Relaxed structures from a DFT study of Y on La's site in La2O3 (P-3m1)

They can include metastable forms and reference structures, such as a clean host or a free molecule. Learned potentials proposed many of the starting structures, and made any amorphous part.

A periodic cell (47 La, 72 O and 1 Y atoms, charge +1, net moment 1 μB), relaxed in HSE06:
120
Lattice="0 13.5758 0 11.757 -6.7879 0 0 -6.7879 -12.2783" pbc="T T T"
O 5.871 -7.91 -11.374
O 9.801 -7.917 -11.392
O 0.023 -4.535 -11.403
O 7.816 -4.535 -11.375
O 11.746 -4.509 -11.386
O 5.903 -1.112 -11.393
O 9.817 -1.126 -11.366
O 3.923 2.266 -11.384
O 7.838 2.272 -11.394
O 1.966 5.725 -11.375
O 1.953 -1.139 -11.347
O 3.703 -4.542 -11.102
La 11.722 -9.051 -10.769
Y 1.804 -5.708 -10.832
La 7.829 -9.041 -10.728
La 5.863 -5.665 -10.663
La 9.784 -5.647 -10.733
La 7.85 -2.266 -10.723
La 3.957 -2.194 -10.717
La 1.946 1.149 -10.731
La 9.801 1.145 -10.737
La 5.889 1.15 -10.737
La 0.026 4.544 -10.733
La 3.905 4.545 -10.724
O 2.13 -3.692 -9.423
O 0.142 6.911 -9.296
O 9.817 -10.198 -9.249
O 7.825 -6.777 -9.238
O 5.914 -3.393 -9.217
O 9.782 -3.387 -9.184
O 0.007 0.024 -9.208
O 3.911 -0.02 -9.211
O 7.845 -0.013 -9.193
O 1.961 3.423 -9.234
O 5.892 3.383 -9.195
O 3.978 -6.873 -9.111
La 9.843 -7.932 -7.713
La 3.953 -4.595 -7.709
La 7.853 -4.534 -7.682
La 11.742 -4.489 -7.699
La 9.745 -1.155 -7.676
La 5.867 -1.144 -7.686
La 1.984 -1.03 -7.673
La 11.741 2.18 -7.697
La 3.94 2.284 -7.69
La 7.833 2.257 -7.695
La 5.891 5.637 -7.681
La 1.997 5.676 -7.708
O 0.092 -2.312 -7.152
O 3.88 -2.3 -7.088
O 11.743 -2.216 -7.06
O 5.911 -5.673 -7.019
O 9.811 -5.668 -7.038
O 7.822 -2.271 -7.007
O 5.877 1.124 -7.039
O 9.805 1.112 -7.044
O 1.957 1.169 -7.038
O 3.93 4.514 -7.01
O 7.884 4.519 -7.044
O 1.973 7.926 -7.005
O 9.861 -7.937 -5.288
O 11.752 -4.491 -5.252
O 1.971 -1.1 -5.271
O 5.844 -1.14 -5.253
O 11.746 2.247 -5.265
O 3.919 2.263 -5.252
O 7.84 2.26 -5.253
O 3.943 -4.55 -5.242
O 7.853 -4.531 -5.229
O 9.763 -1.126 -5.229
O 5.904 5.638 -5.229
O 1.962 5.65 -5.241
La 5.9 -5.673 -4.581
La 9.814 -5.669 -4.597
La 0.037 -2.289 -4.613
La 3.907 -2.299 -4.611
La 7.805 -2.274 -4.57
La 11.742 -2.229 -4.604
La 5.872 1.134 -4.591
La 9.793 1.143 -4.577
La 1.954 1.157 -4.588
La 3.929 4.526 -4.587
La 7.885 4.526 -4.601
La 1.965 7.912 -4.585
O 5.871 -3.381 -3.076
O 0.022 0.026 -3.067
O 11.745 -0.003 -3.075
O 9.828 3.406 -3.095
O 7.881 6.758 -3.088
O 1.955 10.194 -3.12
O 9.791 -3.381 -3.044
O 7.759 0.033 -3.025
O 3.892 0.062 -3.022
O 1.987 3.37 -3.027
O 5.854 3.358 -3.034
O 3.916 6.748 -3.044
La 7.846 -4.509 -1.554
La 11.747 -4.518 -1.565
La 1.963 -1.106 -1.555
La 9.784 -1.124 -1.561
La 3.863 2.265 -1.563
La 5.888 5.647 -1.555
La 5.857 -1.1 -1.529
La 7.783 2.255 -1.525
La 11.741 2.269 -1.549
La 1.971 5.657 -1.537
La 9.805 5.656 -1.548
La 3.926 9.053 -1.546
O 9.797 -5.653 -0.89
O 3.905 -2.259 -0.892
O 7.822 -2.246 -0.891
O 11.751 -2.249 -0.887
O 9.778 1.142 -0.9
O 7.85 4.519 -0.891
O 1.954 7.919 -0.893
O 5.885 7.92 -0.912
O 0.02 11.321 -0.886
O 1.941 1.14 -0.83
O 5.78 1.18 -0.784
O 3.932 4.501 -0.834

A periodic cell (47 La, 72 O and 1 Y atoms), relaxed in HSE06:
120
Lattice="0 13.5758 0 11.757 -6.7879 0 0 -6.7879 -12.2783" pbc="T T T"
O 5.868 -7.914 -11.366
O 9.808 -7.926 -11.383
O 0.086 -4.573 -11.374
O 3.835 -4.573 -11.374
O 7.828 -4.531 -11.381
O 1.96 -1.143 -11.372
O 5.87 -1.138 -11.383
O 9.81 -1.126 -11.365
O 0.003 2.272 -11.386
O 3.918 2.272 -11.386
O 7.849 2.257 -11.381
O 1.961 5.75 -11.378
Y 1.96 -5.661 -10.814
La 7.84 -9.052 -10.725
La 9.798 -5.658 -10.731
La 5.843 -5.646 -10.728
La 0.008 -2.298 -10.729
La 3.912 -2.298 -10.729
La 7.838 -2.264 -10.725
La 1.961 1.131 -10.73
La 5.88 1.129 -10.731
La 9.834 1.142 -10.728
La 0.028 4.55 -10.73
La 3.893 4.55 -10.73
O 9.823 -10.196 -9.246
O 7.846 -6.797 -9.2
O 3.822 -6.734 -9.228
O 1.96 -3.495 -9.22
O 5.855 -3.408 -9.245
O 9.79 -3.397 -9.201
O 0.004 0.008 -9.202
O 3.917 0.008 -9.202
O 7.832 -0.009 -9.2
O 1.961 3.421 -9.247
O 5.888 3.391 -9.2
O 0.099 6.842 -9.228
La 9.813 -7.917 -7.696
La 3.886 -4.546 -7.722
La 7.832 -4.538 -7.698
La 11.748 -4.514 -7.699
La 1.96 -1.114 -7.695
La 5.865 -1.13 -7.696
La 9.777 -1.143 -7.693
La 7.846 2.25 -7.698
La 3.93 2.274 -7.699
La 5.9 5.645 -7.693
La 1.96 5.694 -7.721
La 0.035 9.03 -7.722
O 5.869 -5.669 -7.051
O 11.751 -2.249 -7.051
O 9.808 1.12 -7.052
O 3.927 4.539 -7.051
O 9.797 -5.656 -7.033
O 0.014 -2.268 -7.049
O 3.907 -2.268 -7.049
O 7.825 -2.27 -7.04
O 1.96 1.145 -7.046
O 5.881 1.132 -7.034
O 7.854 4.517 -7.04
O 1.96 7.917 -6.976
O 9.811 -7.918 -5.251
O 7.83 -4.532 -5.253
O 11.754 -4.517 -5.255
O 1.96 -1.121 -5.259
O 5.867 -1.13 -5.251
O 9.784 -1.136 -5.257
O 3.924 2.27 -5.255
O 7.847 2.256 -5.253
O 5.893 5.652 -5.256
O 3.924 -4.528 -5.238
O 11.754 2.26 -5.238
O 1.96 5.647 -5.237
La 5.873 -5.661 -4.6
La 9.796 -5.653 -4.591
La 0.008 -2.271 -4.601
La 3.913 -2.271 -4.601
La 7.827 -2.268 -4.589
La 11.754 -2.255 -4.601
La 1.96 1.141 -4.603
La 5.882 1.134 -4.591
La 9.805 1.128 -4.6
La 3.924 4.532 -4.601
La 7.852 4.52 -4.589
La 1.961 7.916 -4.576
O 5.876 -3.384 -3.063
O 9.777 -3.392 -3.072
O 0.016 0.017 -3.057
O 3.905 0.017 -3.057
O 7.819 -0.003 -3.061
O 11.745 -0.021 -3.067
O 1.96 3.372 -3.056
O 5.9 3.395 -3.071
O 9.802 3.404 -3.064
O 3.933 6.767 -3.067
O 7.858 6.785 -3.062
O 1.96 10.186 -3.075
La 1.961 -1.11 -1.553
La 7.845 -4.526 -1.545
La 5.877 -1.128 -1.543
La 9.8 -1.136 -1.547
La 0.021 2.249 -1.549
La 3.9 2.249 -1.549
La 7.832 2.262 -1.545
La 11.756 2.269 -1.546
La 1.96 5.645 -1.544
La 5.878 5.651 -1.547
La 9.802 5.66 -1.543
La 3.923 9.057 -1.546
O 9.812 -5.65 -0.878
O 3.908 -2.256 -0.882
O 7.832 -2.26 -0.881
O 1.96 1.13 -0.856
O 5.866 1.138 -0.878
O 9.798 1.131 -0.892
O 0.001 4.509 -0.882
O 3.92 4.509 -0.882
O 7.846 4.527 -0.882
O 1.961 7.911 -0.898
O 5.88 7.919 -0.892
O 0.013 11.319 -0.882

A periodic cell (47 La, 72 O and 1 Y atoms, charge -1, net moment 1 μB), relaxed in HSE06:
120
Lattice="0 13.5758 0 11.757 -6.7879 0 0 -6.7879 -12.2783" pbc="T T T"
O 9.821 -7.935 -11.385
O 3.82 -4.467 -11.365
O 7.828 -4.534 -11.359
O 11.754 -4.538 -11.389
O 1.951 -1.127 -11.388
O 5.883 -1.121 -11.39
O 9.793 -1.13 -11.382
O 7.861 2.249 -11.377
O 3.919 2.28 -11.367
O 1.864 5.706 -11.376
O 5.934 -7.946 -11.323
O 0.117 -4.595 -11.319
Y 2.053 -5.718 -10.886
La 5.783 -5.659 -10.771
La 3.879 4.611 -10.775
La 7.867 -9.067 -10.721
La 9.788 -5.672 -10.726
La 0.028 -2.308 -10.721
La 7.827 -2.269 -10.725
La 11.741 -2.271 -10.727
La 3.916 -2.24 -10.726
La 1.966 1.141 -10.727
La 5.883 1.146 -10.727
La 9.85 1.126 -10.718
O 3.744 -6.693 -9.306
O 9.843 -10.203 -9.228
O 7.888 -6.82 -9.167
O 5.844 -3.372 -9.232
O 9.79 -3.403 -9.206
O 0.002 -0.004 -9.184
O 3.92 0.015 -9.214
O 7.836 -0.004 -9.186
O 1.931 3.412 -9.228
O 5.923 3.371 -9.167
O 1.966 -3.346 -9.137
O 11.737 -0.03 -9.15
La 9.814 -7.912 -7.686
La 3.874 -4.515 -7.738
La 7.828 -4.539 -7.713
La 1.956 -1.135 -7.683
La 5.875 -1.131 -7.683
La 9.794 -1.134 -7.688
La 7.836 2.246 -7.692
La 0 2.265 -7.691
La 3.928 2.284 -7.708
La 5.923 5.634 -7.705
La 1.933 5.689 -7.733
La 0.015 9.041 -7.717
O 5.856 -5.67 -7.092
O 3.926 4.554 -7.079
O 9.797 -5.652 -7.028
O 0.004 -2.268 -7.014
O 3.921 -2.255 -7.019
O 7.823 -2.275 -7.035
O 11.752 -2.268 -7.026
O 1.968 1.147 -7.035
O 5.873 1.132 -7.022
O 9.799 1.126 -7.029
O 7.856 4.515 -7.029
O 1.947 7.925 -7.007
O 3.917 -4.529 -5.268
O 7.824 -4.537 -5.272
O 3.924 2.286 -5.259
O 7.842 2.259 -5.251
O 1.96 5.653 -5.254
O 5.895 5.657 -5.28
O 9.805 -7.915 -5.239
O 11.754 -4.526 -5.248
O 1.961 -1.125 -5.233
O 5.877 -1.127 -5.237
O 9.789 -1.141 -5.245
O 11.75 2.257 -5.242
La 5.867 -5.652 -4.619
La 9.791 -5.654 -4.591
La 0.009 -2.272 -4.58
La 3.921 -2.278 -4.587
La 7.822 -2.271 -4.58
La 1.964 1.145 -4.597
La 5.881 1.14 -4.58
La 9.796 1.122 -4.595
La 0.006 4.528 -4.597
La 3.926 4.54 -4.607
La 7.842 4.52 -4.586
La 1.957 7.922 -4.594
O 11.751 -6.761 -3.061
O 5.873 -3.428 -3.105
O 9.761 -3.4 -3.069
O 3.921 0.025 -3.07
O 7.845 0.015 -3.077
O 11.755 -0.026 -3.068
O 1.944 3.389 -3.078
O 5.913 3.426 -3.104
O 9.804 3.398 -3.066
O 3.94 6.768 -3.088
O 7.85 6.793 -3.066
O 1.961 10.147 -3.101
La 1.956 5.635 -1.55
La 5.882 5.648 -1.555
La 3.925 9.023 -1.554
La 7.838 -4.521 -1.543
La 11.756 -4.534 -1.549
La 2.001 -1.091 -1.528
La 5.82 -1.085 -1.496
La 9.788 -1.139 -1.546
La 3.904 2.213 -1.522
La 7.868 2.276 -1.548
La 9.813 5.664 -1.546
La 0.011 9.05 -1.55
O 9.81 -5.648 -0.87
O 3.906 -2.344 -0.912
O 7.819 -2.256 -0.893
O 11.752 -2.286 -0.88
O 9.808 1.122 -0.889
O 1.905 1.163 -0.882
O 5.94 1.198 -0.899
O 3.923 4.523 -0.902
O 7.849 4.533 -0.885
O 1.962 7.903 -0.896
O 5.886 7.915 -0.886
O 0.009 11.308 -0.907

A periodic cell (47 La, 72 O and 1 Y atoms, charge +1, net moment 1 μB), relaxed in DD-r2SCAN (22.5% exact exchange):
120
Lattice="0 13.59 0 11.7693 -6.795 0 0 -6.795 -12.2225" pbc="T T T"
O 1.961 5.693 -11.353
O 5.862 -7.907 -11.299
O 9.796 -7.923 -11.329
O 0.116 -4.55 -11.281
O 7.811 -4.537 -11.307
O 11.759 -4.532 -11.329
O 1.959 -1.157 -11.297
O 5.909 -1.117 -11.337
O 9.832 -1.123 -11.296
O 3.93 2.26 -11.33
O 7.868 2.268 -11.319
O 3.721 -4.522 -11.177
Y 1.915 -5.789 -10.781
La 7.828 -9.05 -10.667
La 11.725 -9.05 -10.697
La 9.785 -5.655 -10.675
La 7.863 -2.264 -10.665
La 3.981 -2.212 -10.684
La 1.955 1.136 -10.68
La 5.905 1.149 -10.679
La 9.851 1.15 -10.668
La 0.022 4.53 -10.677
La 3.903 4.536 -10.676
La 5.815 -5.641 -10.643
O 9.831 -10.213 -9.191
O 3.812 -6.773 -9.188
O 7.851 -6.805 -9.152
O 1.987 -3.476 -9.192
O 5.87 -3.397 -9.186
O 9.795 -3.4 -9.15
O 0.012 0.011 -9.161
O 3.917 -0.008 -9.164
O 1.963 3.417 -9.195
O 5.895 3.395 -9.157
O 0.163 6.871 -9.227
O 7.842 -0.013 -9.146
La 9.844 -7.939 -7.678
La 3.958 -4.583 -7.65
La 7.86 -4.555 -7.662
La 11.759 -4.5 -7.664
La 5.87 -1.137 -7.659
La 7.838 2.246 -7.666
La 11.732 2.184 -7.653
La 3.938 2.299 -7.663
La 5.925 5.635 -7.655
La 1.974 5.703 -7.68
La 9.759 -1.17 -7.649
La 1.983 -1.026 -7.641
O 0.088 -2.317 -7.101
O 5.895 -5.689 -7.014
O 9.824 -5.672 -7.009
O 3.882 -2.293 -7.043
O 7.825 -2.286 -6.998
O 11.755 -2.232 -7.023
O 5.873 1.131 -7.008
O 9.803 1.097 -7.016
O 1.965 1.176 -7
O 7.878 4.515 -7.014
O 3.94 4.553 -7.011
O 1.967 7.959 -6.963
O 9.859 -7.948 -5.257
O 3.951 -4.547 -5.211
O 7.855 -4.548 -5.221
O 1.966 -1.098 -5.23
O 5.859 -1.138 -5.231
O 9.776 -1.143 -5.207
O 11.742 2.244 -5.221
O 0 2.29 -5.219
O 3.923 2.287 -5.222
O 7.846 2.253 -5.228
O 5.918 5.65 -5.214
O 1.963 5.663 -5.203
La 5.903 -5.676 -4.551
La 9.825 -5.674 -4.565
La 0.027 -2.289 -4.587
La 3.916 -2.282 -4.576
La 7.814 -2.286 -4.552
La 11.756 -2.244 -4.568
La 5.871 1.137 -4.559
La 1.964 1.161 -4.551
La 3.939 4.546 -4.564
La 7.886 4.515 -4.565
La 1.964 7.929 -4.55
La 9.79 1.125 -4.545
O 5.889 -3.39 -3.066
O 9.812 3.403 -3.068
O 7.895 6.78 -3.051
O 1.956 10.198 -3.095
O 9.791 -3.4 -3.034
O 0.008 0.012 -3.047
O 3.913 0.031 -3.037
O 7.792 0.016 -3.024
O 11.75 -0.014 -3.047
O 1.97 3.374 -2.999
O 5.897 3.39 -3.037
O 3.94 6.776 -3.047
La 1.96 -1.141 -1.573
La 9.788 -1.131 -1.554
La 5.908 5.66 -1.56
La 7.871 -4.52 -1.539
La 5.867 -1.11 -1.53
La 0.021 2.263 -1.532
La 3.869 2.27 -1.516
La 7.806 2.266 -1.526
La 11.751 2.257 -1.546
La 1.963 5.653 -1.535
La 9.822 5.667 -1.538
La 3.938 9.052 -1.546
O 9.839 -5.649 -0.856
O 3.918 -2.273 -0.896
O 7.824 -2.254 -0.878
O 11.753 -2.264 -0.875
O 9.784 1.138 -0.892
O 3.946 4.531 -0.862
O 7.867 4.529 -0.875
O 1.96 7.918 -0.897
O 5.903 7.932 -0.902
O 0.007 11.314 -0.889
O 1.954 1.094 -0.841
O 5.811 1.169 -0.819

A periodic cell (47 La, 72 O and 1 Y atoms), relaxed in DD-r2SCAN (22.5% exact exchange):
120
Lattice="0 13.59 0 11.7693 -6.795 0 0 -6.795 -12.2225" pbc="T T T"
O 5.873 -7.921 -11.307
O 9.817 -7.934 -11.324
O 0.085 -4.578 -11.316
O 3.838 -4.578 -11.316
O 7.835 -4.535 -11.323
O 1.962 -1.144 -11.312
O 5.875 -1.139 -11.324
O 9.819 -1.126 -11.307
O 0.002 2.276 -11.327
O 3.921 2.276 -11.327
O 7.857 2.26 -11.323
O 1.962 5.758 -11.319
Y 1.962 -5.665 -10.757
La 7.846 -9.06 -10.668
La 5.849 -5.652 -10.671
La 9.807 -5.663 -10.674
La 0.008 -2.301 -10.672
La 3.915 -2.301 -10.672
La 7.846 -2.265 -10.668
La 1.962 1.132 -10.673
La 5.885 1.132 -10.674
La 9.844 1.143 -10.671
La 0.027 4.556 -10.672
La 3.896 4.556 -10.672
O 9.829 -10.205 -9.197
O 7.851 -6.802 -9.158
O 3.822 -6.738 -9.185
O 1.962 -3.505 -9.18
O 5.863 -3.409 -9.197
O 9.801 -3.399 -9.159
O 0.003 0.007 -9.16
O 3.92 0.007 -9.16
O 7.841 -0.007 -9.158
O 1.962 3.422 -9.199
O 5.892 3.396 -9.159
O 0.101 6.852 -9.185
La 9.822 -7.926 -7.665
La 3.888 -4.551 -7.687
La 7.838 -4.541 -7.667
La 11.761 -4.518 -7.669
La 1.962 -1.116 -7.665
La 5.87 -1.131 -7.665
La 9.788 -1.142 -7.662
La 3.932 2.277 -7.669
La 7.854 2.254 -7.667
La 1.962 5.701 -7.686
La 5.904 5.653 -7.662
La 0.035 9.039 -7.687
O 5.874 -5.673 -7.021
O 9.806 -5.661 -7.006
O 0.014 -2.27 -7.02
O 3.909 -2.27 -7.02
O 7.834 -2.271 -7.011
O 11.763 -2.251 -7.021
O 1.961 1.145 -7.017
O 5.886 1.134 -7.006
O 9.818 1.122 -7.021
O 3.929 4.544 -7.022
O 7.859 4.524 -7.011
O 1.961 7.926 -6.939
O 9.819 -7.926 -5.222
O 3.927 -4.531 -5.205
O 7.838 -4.535 -5.223
O 11.766 -4.523 -5.227
O 1.962 -1.122 -5.23
O 5.873 -1.131 -5.222
O 9.795 -1.136 -5.226
O 3.927 2.272 -5.227
O 7.854 2.26 -5.223
O 11.765 2.264 -5.206
O 1.962 5.653 -5.205
O 5.897 5.659 -5.226
La 5.879 -5.666 -4.57
La 9.806 -5.659 -4.564
La 0.007 -2.272 -4.572
La 3.916 -2.272 -4.572
La 7.835 -2.269 -4.561
La 11.766 -2.259 -4.572
La 1.962 1.142 -4.576
La 5.887 1.136 -4.564
La 9.814 1.129 -4.57
La 3.927 4.536 -4.572
La 7.857 4.526 -4.561
La 1.962 7.924 -4.544
O 9.791 -3.395 -3.056
O 5.901 3.4 -3.056
O 1.962 10.2 -3.056
O 5.882 -3.387 -3.046
O 0.013 0.014 -3.044
O 3.91 0.014 -3.044
O 7.83 -0.002 -3.047
O 11.757 -0.019 -3.049
O 1.961 3.378 -3.041
O 9.81 3.408 -3.046
O 3.936 6.776 -3.049
O 7.863 6.793 -3.047
La 7.852 -4.53 -1.541
La 1.962 -1.111 -1.547
La 5.881 -1.129 -1.539
La 9.81 -1.137 -1.543
La 0.02 2.253 -1.544
La 3.903 2.253 -1.544
La 7.84 2.265 -1.541
La 11.767 2.272 -1.542
La 1.962 5.652 -1.54
La 5.882 5.658 -1.543
La 9.811 5.666 -1.539
La 3.925 9.067 -1.542
O 9.821 -5.655 -0.877
O 3.911 -2.258 -0.879
O 7.839 -2.262 -0.88
O 1.962 1.132 -0.852
O 5.871 1.14 -0.877
O 9.807 1.133 -0.89
O 0 4.514 -0.879
O 3.923 4.514 -0.879
O 7.853 4.533 -0.88
O 1.961 7.92 -0.896
O 5.885 7.928 -0.89
O 0.012 11.332 -0.879

A periodic cell (47 La, 72 O and 1 Y atoms), relaxed in r2SCAN:
120
Lattice="0 13.632 0 11.8057 -6.816 0 0 -6.816 -12.2535" pbc="T T T"
O 9.847 -7.958 -11.353
O 7.86 -4.549 -11.352
O 5.894 -1.142 -11.353
O 0.002 2.282 -11.356
O 3.933 2.282 -11.356
O 7.881 2.267 -11.352
O 5.89 -7.945 -11.334
O 0.084 -4.592 -11.344
O 3.851 -4.592 -11.345
O 1.968 -1.149 -11.339
O 9.851 -1.129 -11.334
O 1.968 5.775 -11.347
Y 1.968 -5.682 -10.783
La 7.871 -9.088 -10.693
La 5.868 -5.668 -10.697
La 9.837 -5.681 -10.7
La 0.007 -2.308 -10.697
La 3.929 -2.308 -10.697
La 7.87 -2.272 -10.693
La 1.968 1.136 -10.698
La 5.903 1.135 -10.7
La 9.873 1.148 -10.697
La 0.028 4.569 -10.697
La 3.907 4.569 -10.697
O 9.859 -10.236 -9.223
O 3.83 -6.756 -9.206
O 7.876 -6.822 -9.181
O 1.968 -3.524 -9.202
O 5.882 -3.42 -9.223
O 9.831 -3.411 -9.182
O 0.002 0.007 -9.183
O 3.933 0.008 -9.183
O 7.864 -0.006 -9.181
O 1.968 3.432 -9.225
O 5.91 3.405 -9.182
O 0.106 6.876 -9.206
La 9.853 -7.95 -7.687
La 3.899 -4.566 -7.709
La 7.863 -4.555 -7.688
La 11.797 -4.532 -7.69
La 1.968 -1.119 -7.687
La 5.888 -1.134 -7.687
La 9.819 -1.145 -7.684
La 3.944 2.284 -7.69
La 7.878 2.261 -7.688
La 1.968 5.72 -7.708
La 5.922 5.671 -7.684
La 0.036 9.066 -7.709
O 5.893 -5.691 -7.039
O 9.836 -5.679 -7.022
O 0.014 -2.277 -7.039
O 3.921 -2.277 -7.039
O 7.858 -2.278 -7.029
O 11.799 -2.258 -7.04
O 1.968 1.148 -7.035
O 5.904 1.138 -7.022
O 9.848 1.125 -7.039
O 7.883 4.538 -7.029
O 3.942 4.558 -7.04
O 1.968 7.95 -6.954
O 9.85 -7.95 -5.236
O 3.939 -4.546 -5.218
O 7.862 -4.549 -5.236
O 11.802 -4.537 -5.24
O 1.968 -1.126 -5.244
O 5.891 -1.134 -5.236
O 9.825 -1.14 -5.241
O 3.939 2.279 -5.24
O 7.879 2.267 -5.236
O 11.802 2.27 -5.218
O 1.968 5.67 -5.217
O 5.916 5.677 -5.241
La 5.897 -5.683 -4.58
La 9.836 -5.676 -4.573
La 0.007 -2.279 -4.582
La 3.928 -2.279 -4.582
La 7.859 -2.275 -4.571
La 11.802 -2.265 -4.582
La 1.968 1.145 -4.586
La 5.905 1.14 -4.573
La 9.844 1.133 -4.58
La 7.882 4.541 -4.571
La 3.939 4.551 -4.582
La 1.968 7.948 -4.552
O 5.9 -3.397 -3.053
O 9.821 -3.405 -3.064
O 0.014 0.014 -3.05
O 3.921 0.015 -3.05
O 7.854 -0.002 -3.055
O 11.792 -0.02 -3.056
O 5.92 3.411 -3.064
O 9.84 3.419 -3.053
O 3.949 6.796 -3.057
O 7.887 6.814 -3.055
O 1.968 10.232 -3.064
O 1.968 3.388 -3.047
La 1.968 -1.114 -1.553
La 0.02 2.26 -1.55
La 3.916 2.26 -1.55
La 7.876 -4.543 -1.547
La 5.899 -1.133 -1.545
La 9.84 -1.14 -1.549
La 7.865 2.273 -1.547
La 11.803 2.279 -1.548
La 1.968 5.669 -1.546
La 5.901 5.676 -1.549
La 9.842 5.683 -1.545
La 3.938 9.095 -1.548
O 9.851 -5.672 -0.879
O 3.924 -2.265 -0.881
O 7.863 -2.268 -0.882
O 1.968 1.136 -0.853
O 5.89 1.144 -0.879
O 9.837 1.137 -0.893
O 0 4.528 -0.881
O 3.935 4.528 -0.881
O 7.878 4.548 -0.882
O 1.968 7.944 -0.899
O 5.903 7.953 -0.893
O 0.012 11.367 -0.881

The perfect supercell (48 La and 72 O atoms), relaxed in HSEsol:
120
Lattice="0 13.5016 0 11.6927 -6.7508 0 0 -6.7508 -12.0849" pbc="T T T"
O 5.846 -7.876 -11.203
O 9.744 -7.876 -11.203
O 0 -4.5 -11.203
O 3.897 -4.5 -11.203
O 7.795 -4.5 -11.203
O 1.949 -1.125 -11.203
O 5.846 -1.125 -11.203
O 9.744 -1.125 -11.203
O 0 2.25 -11.203
O 3.897 2.25 -11.203
O 7.795 2.25 -11.203
O 1.949 5.626 -11.203
La 7.795 -9.001 -10.55
La 1.949 -5.626 -10.55
La 5.846 -5.626 -10.55
La 9.744 -5.626 -10.55
La 0 -2.25 -10.55
La 3.897 -2.25 -10.55
La 7.795 -2.25 -10.55
La 1.949 1.125 -10.55
La 5.846 1.125 -10.55
La 9.744 1.125 -10.55
La 0 4.501 -10.55
La 3.897 4.501 -10.55
O 9.744 -10.126 -9.063
O 3.897 -6.751 -9.063
O 7.795 -6.751 -9.063
O 1.949 -3.375 -9.064
O 5.846 -3.375 -9.063
O 9.744 -3.375 -9.063
O 0 0 -9.063
O 3.897 0 -9.063
O 7.795 0 -9.063
O 1.949 3.375 -9.063
O 5.846 3.375 -9.063
O 0 6.751 -9.063
La 9.744 -7.876 -7.577
La 3.897 -4.5 -7.577
La 7.795 -4.5 -7.577
La 1.949 -1.125 -7.577
La 5.846 -1.125 -7.577
La 9.744 -1.125 -7.577
La 0 2.25 -7.577
La 3.897 2.25 -7.577
La 7.795 2.25 -7.577
La 1.949 5.626 -7.577
La 5.846 5.626 -7.577
La 0 9.001 -7.577
O 5.846 -5.626 -6.924
O 9.744 -5.626 -6.924
O 0 -2.25 -6.924
O 3.897 -2.25 -6.924
O 7.795 -2.25 -6.924
O 1.949 1.125 -6.924
O 5.846 1.125 -6.924
O 9.744 1.125 -6.924
O 0 4.501 -6.924
O 3.897 4.501 -6.924
O 7.795 4.5 -6.924
O 1.949 7.876 -6.924
O 9.744 -7.876 -5.16
O 3.897 -4.5 -5.16
O 7.795 -4.5 -5.16
O 1.949 -1.125 -5.16
O 5.846 -1.125 -5.16
O 9.744 -1.125 -5.16
O 0 2.25 -5.16
O 3.897 2.25 -5.16
O 7.795 2.25 -5.16
O 1.949 5.626 -5.16
O 5.846 5.626 -5.16
O 0 9.001 -5.16
La 5.846 -5.626 -4.507
La 9.744 -5.626 -4.507
La 0 -2.25 -4.507
La 3.897 -2.25 -4.507
La 7.795 -2.25 -4.507
La 1.949 1.125 -4.507
La 5.846 1.125 -4.507
La 9.744 1.125 -4.507
La 0 4.501 -4.507
La 3.897 4.501 -4.507
La 7.795 4.501 -4.507
La 1.949 7.876 -4.507
O 5.846 -3.375 -3.021
O 9.744 -3.375 -3.021
O 0 0 -3.021
O 3.898 0 -3.021
O 7.795 0 -3.021
O 1.949 3.375 -3.021
O 5.846 3.375 -3.021
O 9.744 3.375 -3.021
O 0 6.751 -3.021
O 3.898 6.751 -3.021
O 7.795 6.751 -3.021
O 1.949 10.126 -3.021
La 7.795 -4.5 -1.535
La 1.949 -1.125 -1.535
La 5.846 -1.125 -1.535
La 9.744 -1.125 -1.535
La 0 2.25 -1.535
La 3.897 2.25 -1.535
La 7.795 2.25 -1.535
La 1.949 5.626 -1.535
La 5.846 5.626 -1.535
La 9.744 5.626 -1.535
La 0 9.001 -1.535
La 3.897 9.001 -1.535
O 9.744 -5.626 -0.882
O 3.897 -2.25 -0.882
O 7.795 -2.25 -0.882
O 1.949 1.125 -0.882
O 5.846 1.125 -0.882
O 9.744 1.125 -0.882
O 0 4.5 -0.882
O 3.897 4.5 -0.882
O 7.795 4.501 -0.882
O 1.949 7.876 -0.882
O 5.846 7.876 -0.882
O 0 11.251 -0.882
